Relaxed structures from a DFT study of AlMe2Cl adsorbed on α-quartz SiO2(0001) with 9.7 F per nm²

They can include metastable forms and reference structures, such as a clean host or a free molecule. Learned potentials proposed many of the starting structures, and made any amorphous part.

A slab (AlC2ClF14H20O70Si35), relaxed in r2SCAN+rVV10 with the first 56 atoms held:
143
Lattice="12.8783 0 0 -6.4392 11.153 0 0 0 31" pbc="T T F"
O 4.898 0.035 5
H 0.004 0.703 5.009
O 0.299 1.628 5
H 8.283 2.296 5.009
O 8.578 3.221 5
H 3.683 3.89 5.009
O 3.978 4.815 5
H -0.916 5.483 5.009
O -0.621 6.408 5
H 7.363 7.076 5.009
O 7.658 8.001 5
H 2.764 8.669 5.009
O 3.058 9.595 5
H -1.836 10.263 5.009
H 6.634 0.006 5.192
H 2.035 1.599 5.192
H 10.314 3.192 5.192
H 5.714 4.786 5.192
H 1.115 6.379 5.192
H -3.485 7.972 5.192
H 4.794 9.565 5.192
O 7.541 0.274 5.441
O 2.942 1.867 5.441
O -1.658 3.46 5.441
O 6.621 5.053 5.441
O 2.022 6.647 5.441
O -2.578 8.24 5.441
O 5.701 9.833 5.441
Si 4.106 0.968 6.098
Si -0.493 2.562 6.098
Si 7.786 4.155 6.098
Si 3.187 5.748 6.098
Si -1.413 7.341 6.098
Si 6.866 8.935 6.098
Si 2.267 10.528 6.098
O 9.677 0.513 6.697
O 5.077 2.107 6.697
O 0.478 3.7 6.697
O 8.757 5.293 6.697
O 4.157 6.887 6.697
O -0.442 8.48 6.697
O -5.042 10.073 6.697
O -0.869 1.538 7.291
O 7.41 3.131 7.291
O 2.81 4.724 7.291
O -1.789 6.317 7.291
O 6.49 7.911 7.291
O 1.891 9.504 7.291
O -2.709 11.097 7.291
Si 10.744 0.739 7.89
Si 6.144 2.333 7.89
Si 1.545 3.926 7.89
Si -3.054 5.519 7.89
Si 5.224 7.113 7.89
Si 0.625 8.706 7.89
Si -3.974 10.299 7.89
O 6.633 0.922 8.498
O 2.038 2.513 8.491
O 10.33 4.106 8.479
O 5.713 5.701 8.495
O 1.121 7.295 8.49
O -3.477 8.886 8.489
O 4.801 10.481 8.49
O 10.042 1.575 9.083
O 5.445 3.17 9.086
O 0.851 4.765 9.086
O 9.128 6.352 9.088
O 4.522 7.95 9.084
O -0.072 9.542 9.088
O -4.672 11.133 9.086
Si 1.704 1.475 9.684
Si 10.001 3.073 9.676
Si 5.387 4.665 9.691
Si 0.802 6.259 9.69
Si -3.803 7.85 9.687
Si 4.472 9.444 9.686
Si -0.131 11.034 9.691
O 4.838 0.134 10.307
O 0.233 1.727 10.29
O 8.531 3.352 10.278
O 3.928 4.922 10.323
O -0.664 6.524 10.308
O 7.606 8.111 10.296
O 3.004 9.717 10.297
O 7.391 0.082 10.876
O 2.792 1.666 10.868
O -1.798 3.263 10.861
O 6.482 4.856 10.867
O 1.895 6.462 10.863
O -2.714 8.043 10.865
O 5.561 9.632 10.865
Si 4.093 0.952 11.485
Si -0.487 2.556 11.48
Si 7.805 4.167 11.466
Si 3.187 5.745 11.508
Si -1.404 7.342 11.491
Si 6.87 8.926 11.485
Si 2.27 10.53 11.487
O 9.68 0.515 12.092
O 5.088 2.086 12.081
O 0.505 3.68 12.061
O 8.772 5.292 12.093
O 4.173 6.866 12.12
O -0.432 8.478 12.099
O -5.026 10.06 12.082
O -0.873 1.554 12.683
O 7.436 3.127 12.654
O 2.781 4.743 12.699
O -1.788 6.334 12.691
O 6.495 7.919 12.683
O 1.889 9.525 12.688
O -2.723 11.123 12.705
Si 10.803 0.658 13.24
Si 6.233 2.238 13.185
Si -2.987 5.434 13.246
Si 0.689 8.625 13.248
Si -3.926 10.213 13.249
Si 1.561 3.877 13.269
Si 5.3 7.02 13.262
F 10.451 4.017 13.633
F 5.899 5.614 13.642
F 1.258 7.217 13.647
F 4.927 10.398 13.634
F 6.76 0.856 13.697
F 2.114 2.476 13.724
F -3.347 8.809 13.651
F 10.168 1.286 14.522
F 5.593 2.951 14.458
F 0.804 4.544 14.458
F 9.254 6.055 14.529
F 4.696 7.668 14.544
F 0.059 9.266 14.526
F -4.581 10.839 14.52
H 3.409 1.25 15.967
Cl 3.557 4.743 16.017
H 5.007 0.646 16.431
Al 4.977 3.203 16.466
C 4.252 1.41 16.643
H 7.05 4.688 16.569
H 7.466 3.034 17.033
C 6.7 3.811 17.12
H 3.885 1.211 17.654
H 6.664 4.098 18.174

A slab (AlC2ClF14H20O70Si35), relaxed in r2SCAN+rVV10 with the first 56 atoms held:
143
Lattice="12.8783 0 0 -6.4392 11.153 0 0 0 31" pbc="T T F"
O 4.898 0.035 5
H 0.004 0.703 5.009
O 0.299 1.628 5
H 8.283 2.296 5.009
O 8.578 3.221 5
H 3.683 3.89 5.009
O 3.978 4.815 5
H -0.916 5.483 5.009
O -0.621 6.408 5
H 7.363 7.076 5.009
O 7.658 8.001 5
H 2.764 8.669 5.009
O 3.058 9.595 5
H -1.836 10.263 5.009
H 6.634 0.006 5.192
H 2.035 1.599 5.192
H 10.314 3.192 5.192
H 5.714 4.786 5.192
H 1.115 6.379 5.192
H -3.485 7.972 5.192
H 4.794 9.565 5.192
O 7.541 0.274 5.441
O 2.942 1.867 5.441
O -1.658 3.46 5.441
O 6.621 5.053 5.441
O 2.022 6.647 5.441
O -2.578 8.24 5.441
O 5.701 9.833 5.441
Si 4.106 0.968 6.098
Si -0.493 2.562 6.098
Si 7.786 4.155 6.098
Si 3.187 5.748 6.098
Si -1.413 7.341 6.098
Si 6.866 8.935 6.098
Si 2.267 10.528 6.098
O 9.677 0.513 6.697
O 5.077 2.107 6.697
O 0.478 3.7 6.697
O 8.757 5.293 6.697
O 4.157 6.887 6.697
O -0.442 8.48 6.697
O -5.042 10.073 6.697
O -0.869 1.538 7.291
O 7.41 3.131 7.291
O 2.81 4.724 7.291
O -1.789 6.317 7.291
O 6.49 7.911 7.291
O 1.891 9.504 7.291
O -2.709 11.097 7.291
Si 10.744 0.739 7.89
Si 6.144 2.333 7.89
Si 1.545 3.926 7.89
Si -3.054 5.519 7.89
Si 5.224 7.113 7.89
Si 0.625 8.706 7.89
Si -3.974 10.299 7.89
O 6.65 0.921 8.48
O 2.034 2.514 8.495
O 10.32 4.109 8.491
O 5.721 5.701 8.489
O 1.121 7.295 8.491
O -3.484 8.888 8.497
O 4.798 10.48 8.492
O 10.049 1.578 9.086
O 5.448 3.166 9.088
O 0.843 4.763 9.083
O 9.127 6.355 9.088
O 4.526 7.947 9.086
O -0.077 9.542 9.083
O -4.673 11.136 9.086
Si 1.707 1.478 9.691
Si 10.001 3.072 9.691
Si 5.396 4.664 9.687
Si 0.792 6.258 9.687
Si -3.81 7.847 9.69
Si 4.463 9.441 9.685
Si -0.118 11.04 9.677
O 4.851 0.165 10.279
O 0.249 1.735 10.324
O 8.535 3.337 10.308
O 3.928 4.926 10.297
O -0.675 6.529 10.298
O 7.598 8.102 10.305
O 2.992 9.694 10.289
O 7.4 0.076 10.862
O 2.803 1.67 10.867
O -1.785 3.274 10.864
O 6.486 4.856 10.865
O 1.881 6.445 10.866
O -2.727 8.047 10.876
O 5.55 9.632 10.869
Si 4.125 0.981 11.467
Si -0.492 2.556 11.509
Si 7.795 4.154 11.492
Si 3.19 5.74 11.486
Si -1.41 7.342 11.488
Si 6.853 8.918 11.485
Si 2.272 10.522 11.481
O 9.703 0.493 12.062
O 5.091 2.104 12.095
O 0.493 3.677 12.123
O 8.766 5.29 12.099
O 4.17 6.874 12.086
O -0.439 8.48 12.093
O -5.032 10.051 12.081
O 11.98 1.553 12.699
O 7.411 3.147 12.691
O 2.815 4.729 12.683
O -1.791 6.337 12.689
O 6.477 7.933 12.703
O 1.887 9.518 12.683
O -2.685 11.094 12.655
Si 6.211 2.248 13.248
Si -2.991 5.436 13.248
Si 5.273 7.026 13.25
Si 0.685 8.623 13.241
Si -3.888 10.203 13.185
Si 10.76 0.688 13.27
Si 1.621 3.831 13.264
F 6.77 0.83 13.636
F 2.22 2.425 13.643
F 10.458 4.028 13.645
F 5.851 5.619 13.65
F 1.247 7.209 13.635
F -3.359 8.821 13.695
F 4.872 10.439 13.724
F 10.004 1.355 14.459
F 5.574 2.87 14.53
F 1.019 4.479 14.547
F 9.258 6.076 14.527
F 4.622 7.652 14.522
F 0.051 9.251 14.523
F -4.529 10.913 14.459
Cl -0.125 1.547 16.017
H 6.179 9.213 16.005
H 7.784 8.612 16.447
Al 1.31 0.02 16.468
H 3.373 1.521 16.551
C 7.033 9.379 16.666
H -2.635 11.03 17.039
C 3.029 0.647 17.112
H 6.682 9.187 17.684
H 2.984 0.948 18.162

A slab (AlC2ClF14H20O70Si35), relaxed in r2SCAN+rVV10 with the first 56 atoms held:
143
Lattice="12.8783 0 0 -6.4392 11.153 0 0 0 31" pbc="T T F"
O 4.898 0.035 5
H 0.004 0.703 5.009
O 0.299 1.628 5
H 8.283 2.296 5.009
O 8.578 3.221 5
H 3.683 3.89 5.009
O 3.978 4.815 5
H -0.916 5.483 5.009
O -0.621 6.408 5
H 7.363 7.076 5.009
O 7.658 8.001 5
H 2.764 8.669 5.009
O 3.058 9.595 5
H -1.836 10.263 5.009
H 6.634 0.006 5.192
H 2.035 1.599 5.192
H 10.314 3.192 5.192
H 5.714 4.786 5.192
H 1.115 6.379 5.192
H -3.485 7.972 5.192
H 4.794 9.565 5.192
O 7.541 0.274 5.441
O 2.942 1.867 5.441
O -1.658 3.46 5.441
O 6.621 5.053 5.441
O 2.022 6.647 5.441
O -2.578 8.24 5.441
O 5.701 9.833 5.441
Si 4.106 0.968 6.098
Si -0.493 2.562 6.098
Si 7.786 4.155 6.098
Si 3.187 5.748 6.098
Si -1.413 7.341 6.098
Si 6.866 8.935 6.098
Si 2.267 10.528 6.098
O 9.677 0.513 6.697
O 5.077 2.107 6.697
O 0.478 3.7 6.697
O 8.757 5.293 6.697
O 4.157 6.887 6.697
O -0.442 8.48 6.697
O -5.042 10.073 6.697
O -0.869 1.538 7.291
O 7.41 3.131 7.291
O 2.81 4.724 7.291
O -1.789 6.317 7.291
O 6.49 7.911 7.291
O 1.891 9.504 7.291
O -2.709 11.097 7.291
Si 10.744 0.739 7.89
Si 6.144 2.333 7.89
Si 1.545 3.926 7.89
Si -3.054 5.519 7.89
Si 5.224 7.113 7.89
Si 0.625 8.706 7.89
Si -3.974 10.299 7.89
O 6.644 0.923 8.49
O 2.041 2.514 8.487
O 10.32 4.106 8.489
O 5.722 5.703 8.492
O 1.118 7.294 8.492
O -3.478 8.889 8.496
O 4.801 10.479 8.487
O 10.048 1.574 9.087
O 5.445 3.169 9.085
O 0.844 4.763 9.085
O 9.132 6.353 9.088
O 4.519 7.947 9.082
O -0.072 9.545 9.086
O -4.671 11.137 9.086
Si 1.716 1.48 9.686
Si 9.993 3.07 9.686
Si 5.396 4.664 9.688
Si 0.793 6.258 9.689
Si -3.807 7.847 9.688
Si 4.464 9.442 9.68
Si -0.119 11.04 9.689
O 4.855 0.159 10.305
O 0.252 1.744 10.305
O 8.527 3.334 10.3
O 3.929 4.929 10.303
O -0.672 6.529 10.308
O 7.595 8.096 10.287
O 3 9.711 10.293
O 7.406 0.08 10.87
O 2.808 1.68 10.861
O -1.796 3.263 10.866
O 6.483 4.852 10.868
O 1.886 6.448 10.864
O -2.728 8.043 10.88
O 5.552 9.628 10.861
Si 4.116 0.979 11.486
Si -0.487 2.562 11.49
Si 7.789 4.143 11.492
Si 3.193 5.744 11.491
Si -1.412 7.34 11.497
Si 6.858 8.914 11.47
Si 2.271 10.52 11.491
O 9.695 0.491 12.103
O 5.08 2.098 12.123
O 0.485 3.696 12.098
O 8.764 5.277 12.1
O 4.169 6.875 12.101
O -0.444 8.475 12.112
O -5.03 10.05 12.051
O -0.865 1.549 12.688
O 7.412 3.127 12.682
O 2.813 4.73 12.686
O -1.797 6.328 12.691
O 6.491 7.922 12.685
O 1.893 9.5 12.679
O -2.726 11.104 12.668
Si 10.815 0.648 13.248
Si 1.609 3.837 13.245
Si -2.997 5.428 13.25
Si 5.29 7.024 13.248
Si 0.697 8.601 13.247
Si -3.928 10.218 13.201
Si 6.209 2.243 13.268
F 2.173 2.417 13.627
F 10.454 4.018 13.649
F 5.862 5.615 13.645
F 1.266 7.177 13.601
F 4.963 10.396 13.648
F 6.779 0.831 13.655
F -3.42 8.834 13.724
F -4.702 10.915 14.42
F 10.192 1.274 14.535
F 5.603 2.908 14.541
F 0.988 4.46 14.534
F 9.251 6.062 14.529
F 4.667 7.66 14.531
F 0.103 9.206 14.553
Cl 4.291 0.027 16.014
H 0.377 1.761 16.252
H 1.943 2.535 16.499
H -4.453 8.582 16.468
Al -4.244 11.133 16.475
C 1.325 1.685 16.796
H 6.863 9.324 16.834
C -4.938 9.4 17.008
H 1.081 1.818 17.853
H -4.778 9.208 18.073

A slab (AlC2ClF14H20O70Si35), relaxed in r2SCAN+rVV10 with the first 56 atoms held:
143
Lattice="12.8783 0 0 -6.4392 11.153 0 0 0 31" pbc="T T F"
O 4.898 0.035 5
H 0.004 0.703 5.009
O 0.299 1.628 5
H 8.283 2.296 5.009
O 8.578 3.221 5
H 3.683 3.89 5.009
O 3.978 4.815 5
H -0.916 5.483 5.009
O -0.621 6.408 5
H 7.363 7.076 5.009
O 7.658 8.001 5
H 2.764 8.669 5.009
O 3.058 9.595 5
H -1.836 10.263 5.009
H 6.634 0.006 5.192
H 2.035 1.599 5.192
H 10.314 3.192 5.192
H 5.714 4.786 5.192
H 1.115 6.379 5.192
H -3.485 7.972 5.192
H 4.794 9.565 5.192
O 7.541 0.274 5.441
O 2.942 1.867 5.441
O -1.658 3.46 5.441
O 6.621 5.053 5.441
O 2.022 6.647 5.441
O -2.578 8.24 5.441
O 5.701 9.833 5.441
Si 4.106 0.968 6.098
Si -0.493 2.562 6.098
Si 7.786 4.155 6.098
Si 3.187 5.748 6.098
Si -1.413 7.341 6.098
Si 6.866 8.935 6.098
Si 2.267 10.528 6.098
O 9.677 0.513 6.697
O 5.077 2.107 6.697
O 0.478 3.7 6.697
O 8.757 5.293 6.697
O 4.157 6.887 6.697
O -0.442 8.48 6.697
O -5.042 10.073 6.697
O -0.869 1.538 7.291
O 7.41 3.131 7.291
O 2.81 4.724 7.291
O -1.789 6.317 7.291
O 6.49 7.911 7.291
O 1.891 9.504 7.291
O -2.709 11.097 7.291
Si 10.744 0.739 7.89
Si 6.144 2.333 7.89
Si 1.545 3.926 7.89
Si -3.054 5.519 7.89
Si 5.224 7.113 7.89
Si 0.625 8.706 7.89
Si -3.974 10.299 7.89
O 6.641 0.92 8.485
O 2.042 2.514 8.489
O 10.323 4.107 8.488
O 5.713 5.698 8.487
O 1.12 7.296 8.496
O -3.484 8.887 8.494
O 4.804 10.483 8.493
O 10.048 1.575 9.087
O 5.441 3.163 9.085
O 0.851 4.762 9.088
O 9.123 6.353 9.085
O 4.526 7.953 9.085
O -0.07 9.544 9.087
O -4.671 11.136 9.086
Si 1.716 1.478 9.686
Si 9.996 3.072 9.685
Si 5.388 4.659 9.681
Si 0.796 6.256 9.691
Si -3.809 7.847 9.689
Si 4.479 9.447 9.692
Si -0.121 11.041 9.685
O 4.853 0.153 10.305
O 0.251 1.747 10.302
O 8.529 3.336 10.296
O 3.918 4.912 10.295
O -0.674 6.509 10.301
O 7.605 8.105 10.312
O 3.018 9.725 10.312
O 7.409 0.094 10.86
O 2.804 1.671 10.867
O -1.796 3.267 10.865
O 6.483 4.853 10.851
O 1.883 6.448 10.875
O -2.716 8.037 10.865
O 5.568 9.635 10.872
Si 4.114 0.969 11.489
Si -0.488 2.56 11.488
Si 7.789 4.154 11.48
Si 3.2 5.744 11.482
Si -1.409 7.33 11.486
Si 6.87 8.924 11.499
Si 2.27 10.538 11.494
O 9.676 0.511 12.129
O 5.083 2.106 12.1
O 0.487 3.695 12.099
O 8.766 5.288 12.085
O 4.197 6.859 12.078
O -0.426 8.455 12.085
O -5.025 10.059 12.096
O -0.87 1.55 12.684
O 7.416 3.14 12.678
O 2.812 4.747 12.695
O -1.791 6.326 12.69
O 6.485 7.931 12.709
O 1.867 9.516 12.671
O -2.706 11.112 12.688
Si 6.213 2.249 13.239
Si 1.609 3.845 13.241
Si -2.999 5.433 13.238
Si -3.904 10.208 13.241
Si 10.797 0.683 13.271
Si 5.303 6.985 13.264
Si 0.645 8.678 13.267
F 5.935 5.557 13.544
F 6.777 0.837 13.637
F 2.176 2.435 13.65
F 10.445 4.023 13.644
F -3.331 8.797 13.64
F 4.936 10.429 13.689
F 1.222 7.302 13.78
F 10.2 1.361 14.542
F 5.593 2.879 14.53
F 0.99 4.482 14.529
F 9.245 6.062 14.521
H 3.928 8.453 14.532
F -0.083 9.349 14.474
F -4.533 10.828 14.531
C 4.534 7.587 14.817
H 3.899 6.803 15.233
F 2.495 10.016 15.379
H 5.309 7.869 15.534
Al 3.243 9.28 16.662
H 1.727 7.27 16.91
Cl 4.965 10.251 17.343
C 2.361 7.846 17.588
H 3.072 7.165 18.06
H 1.715 8.236 18.38

A slab (AlC2ClF14H20O70Si35), relaxed in r2SCAN+rVV10 with the first 56 atoms held:
143
Lattice="12.8783 0 0 -6.4392 11.153 0 0 0 31" pbc="T T F"
O 4.898 0.035 5
H 0.004 0.703 5.009
O 0.299 1.628 5
H 8.283 2.296 5.009
O 8.578 3.221 5
H 3.683 3.89 5.009
O 3.978 4.815 5
H -0.916 5.483 5.009
O -0.621 6.408 5
H 7.363 7.076 5.009
O 7.658 8.001 5
H 2.764 8.669 5.009
O 3.058 9.595 5
H -1.836 10.263 5.009
H 6.634 0.006 5.192
H 2.035 1.599 5.192
H 10.314 3.192 5.192
H 5.714 4.786 5.192
H 1.115 6.379 5.192
H -3.485 7.972 5.192
H 4.794 9.565 5.192
O 7.541 0.274 5.441
O 2.942 1.867 5.441
O -1.658 3.46 5.441
O 6.621 5.053 5.441
O 2.022 6.647 5.441
O -2.578 8.24 5.441
O 5.701 9.833 5.441
Si 4.106 0.968 6.098
Si -0.493 2.562 6.098
Si 7.786 4.155 6.098
Si 3.187 5.748 6.098
Si -1.413 7.341 6.098
Si 6.866 8.935 6.098
Si 2.267 10.528 6.098
O 9.677 0.513 6.697
O 5.077 2.107 6.697
O 0.478 3.7 6.697
O 8.757 5.293 6.697
O 4.157 6.887 6.697
O -0.442 8.48 6.697
O -5.042 10.073 6.697
O -0.869 1.538 7.291
O 7.41 3.131 7.291
O 2.81 4.724 7.291
O -1.789 6.317 7.291
O 6.49 7.911 7.291
O 1.891 9.504 7.291
O -2.709 11.097 7.291
Si 10.744 0.739 7.89
Si 6.144 2.333 7.89
Si 1.545 3.926 7.89
Si -3.054 5.519 7.89
Si 5.224 7.113 7.89
Si 0.625 8.706 7.89
Si -3.974 10.299 7.89
O 6.631 0.92 8.493
O 2.043 2.515 8.492
O 10.323 4.109 8.491
O 5.718 5.702 8.494
O 1.118 7.29 8.481
O -3.48 8.883 8.478
O 4.799 10.482 8.493
O 10.045 1.578 9.085
O 5.451 3.168 9.088
O 0.848 4.758 9.087
O 9.119 6.353 9.082
O 4.53 7.951 9.088
O -0.066 9.541 9.089
O -4.67 11.135 9.087
Si 1.725 1.477 9.692
Si 9.996 3.073 9.688
Si 5.392 4.66 9.685
Si 0.785 6.256 9.677
Si -3.796 7.851 9.681
Si 4.482 9.446 9.693
Si -0.125 11.036 9.694
O 4.851 0.133 10.321
O 0.257 1.745 10.306
O 8.53 3.348 10.304
O 3.915 4.909 10.288
O -0.678 6.504 10.294
O 7.622 8.122 10.309
O 3.022 9.706 10.325
O -2.694 8.044 10.84
O 7.416 0.088 10.86
O 2.814 1.669 10.867
O -1.792 3.261 10.868
O 6.468 4.862 10.878
O 1.878 6.459 10.854
O 5.579 9.642 10.865
Si 4.109 0.949 11.51
Si -0.48 2.561 11.49
Si 7.79 4.162 11.489
Si 3.181 5.743 11.457
Si -1.4 7.338 11.481
Si 6.906 8.971 11.485
Si 2.276 10.534 11.5
O 4.191 6.875 12.032
O 9.697 0.512 12.107
O 5.096 2.094 12.091
O 0.498 3.7 12.092
O 8.753 5.305 12.097
O -0.398 8.452 12.069
O -5.011 10.088 12.11
O -0.857 1.559 12.695
O 7.407 3.159 12.692
O 2.808 4.782 12.695
O -1.786 6.327 12.678
O 6.503 7.947 12.687
O 1.88 9.536 12.7
O -2.717 11.124 12.721
Si 6.21 2.247 13.241
Si 1.605 3.877 13.244
Si -2.996 5.447 13.239
Si 5.305 7.03 13.16
Si 10.816 0.663 13.255
Si 0.669 8.653 13.261
Si -3.906 10.194 13.319
F -3.277 8.742 13.504
F 6.793 0.847 13.649
F 10.439 4.029 13.633
F 4.962 10.405 13.642
F 2.199 2.483 13.666
F 5.825 5.66 13.708
F 1.25 7.26 13.711
F 4.562 7.706 14.419
F 10.204 1.308 14.536
F 5.574 2.884 14.52
F 0.966 4.51 14.521
F 9.257 6.072 14.527
F -0.055 9.304 14.48
H 1.296 0.537 14.793
C -4.611 10.745 14.9
H -5.312 10.002 15.288
H -3.819 10.883 15.639
Cl 2.745 9.571 16.105
Al 4.37 8.24 16.34
F 5.86 8.972 16.372
H 3.208 6.031 16.788
H 4.958 5.841 16.946
C 4.12 6.512 17.152
H 4.027 6.584 18.238

A slab (AlC2ClF14H20O70Si35), relaxed in r2SCAN+rVV10 with the first 56 atoms held:
143
Lattice="12.8783 0 0 -6.4392 11.153 0 0 0 31" pbc="T T F"
O 4.898 0.035 5
H 0.004 0.703 5.009
O 0.299 1.628 5
H 8.283 2.296 5.009
O 8.578 3.221 5
H 3.683 3.89 5.009
O 3.978 4.815 5
H -0.916 5.483 5.009
O -0.621 6.408 5
H 7.363 7.076 5.009
O 7.658 8.001 5
H 2.764 8.669 5.009
O 3.058 9.595 5
H -1.836 10.263 5.009
H 6.634 0.006 5.192
H 2.035 1.599 5.192
H 10.314 3.192 5.192
H 5.714 4.786 5.192
H 1.115 6.379 5.192
H -3.485 7.972 5.192
H 4.794 9.565 5.192
O 7.541 0.274 5.441
O 2.942 1.867 5.441
O -1.658 3.46 5.441
O 6.621 5.053 5.441
O 2.022 6.647 5.441
O -2.578 8.24 5.441
O 5.701 9.833 5.441
Si 4.106 0.968 6.098
Si -0.493 2.562 6.098
Si 7.786 4.155 6.098
Si 3.187 5.748 6.098
Si -1.413 7.341 6.098
Si 6.866 8.935 6.098
Si 2.267 10.528 6.098
O 9.677 0.513 6.697
O 5.077 2.107 6.697
O 0.478 3.7 6.697
O 8.757 5.293 6.697
O 4.157 6.887 6.697
O -0.442 8.48 6.697
O -5.042 10.073 6.697
O -0.869 1.538 7.291
O 7.41 3.131 7.291
O 2.81 4.724 7.291
O -1.789 6.317 7.291
O 6.49 7.911 7.291
O 1.891 9.504 7.291
O -2.709 11.097 7.291
Si 10.744 0.739 7.89
Si 6.144 2.333 7.89
Si 1.545 3.926 7.89
Si -3.054 5.519 7.89
Si 5.224 7.113 7.89
Si 0.625 8.706 7.89
Si -3.974 10.299 7.89
O 6.63 0.92 8.495
O 2.041 2.515 8.493
O 10.321 4.108 8.492
O 5.721 5.703 8.494
O 1.122 7.292 8.485
O -3.479 8.885 8.481
O 4.801 10.48 8.486
O 10.044 1.576 9.086
O 5.452 3.171 9.087
O 0.849 4.761 9.087
O 9.121 6.354 9.083
O 4.53 7.95 9.089
O -0.07 9.54 9.088
O -4.672 11.135 9.086
Si 1.721 1.476 9.691
Si 9.995 3.071 9.689
Si 5.397 4.663 9.688
Si 0.791 6.257 9.68
Si -3.796 7.851 9.683
Si 4.485 9.447 9.688
Si -0.132 11.034 9.693
O 4.845 0.134 10.319
O 0.253 1.742 10.306
O 8.531 3.345 10.309
O 3.925 4.919 10.296
O -0.669 6.513 10.301
O 7.621 8.119 10.31
O 3.023 9.71 10.314
O -2.694 8.043 10.843
O 7.407 0.078 10.863
O 2.809 1.669 10.869
O -1.793 3.259 10.867
O 6.476 4.861 10.878
O 1.883 6.455 10.858
O 5.583 9.65 10.855
Si 4.103 0.948 11.509
Si -0.484 2.558 11.49
Si 7.792 4.158 11.495
Si 3.185 5.742 11.471
Si -1.403 7.335 11.488
Si 6.901 8.966 11.485
Si 2.277 10.535 11.489
O 9.688 0.52 12.096
O 5.09 2.094 12.09
O 0.493 3.694 12.096
O 8.755 5.296 12.11
O 4.176 6.877 12.066
O -0.41 8.456 12.092
O -5.011 10.078 12.114
O -0.861 1.553 12.696
O 7.404 3.149 12.692
O 2.811 4.756 12.691
O -1.782 6.316 12.678
O 6.487 7.944 12.678
O 1.898 9.529 12.694
O -2.719 11.123 12.721
Si 10.815 0.646 13.239
Si 6.203 2.243 13.24
Si 1.605 3.861 13.246
Si -2.987 5.432 13.248
Si 5.304 7.029 13.187
Si 0.696 8.627 13.246
Si -3.903 10.185 13.319
F -3.259 8.741 13.506
F 6.778 0.837 13.648
F 10.452 4.009 13.622
F 4.949 10.373 13.588
F 2.182 2.46 13.668
F 5.815 5.643 13.703
F 1.29 7.227 13.659
F 10.202 1.248 14.542
F 5.568 2.876 14.522
F 0.972 4.5 14.524
F 9.287 6.048 14.547
F 4.543 7.684 14.459
F 0.057 9.251 14.527
H 1.207 0.471 14.779
C -4.61 10.738 14.901
H -5.219 9.932 15.318
H -3.819 10.972 15.616
F 6.803 7.759 15.665
Al 5.275 7.828 16.336
H 4.837 5.348 16.625
Cl 4.671 9.777 16.85
H 3.424 6.284 17.129
C 4.516 6.255 17.145
H 4.815 6.151 18.19

The free adsorbate (AlC2ClH6), relaxed in r2SCAN+rVV10:
10
AlC2ClH6
Al -0.406 0.426 -0.14
C -1.013 -1.412 -0.221
H -1.94 -1.524 -0.785
H -1.2 -1.795 0.787
H -0.26 -2.068 -0.664
C 1.378 1.008 0.34
H 1.992 0.203 0.749
H 1.35 1.82 1.071
H 1.9 1.404 -0.536
Cl -1.802 1.94 -0.602
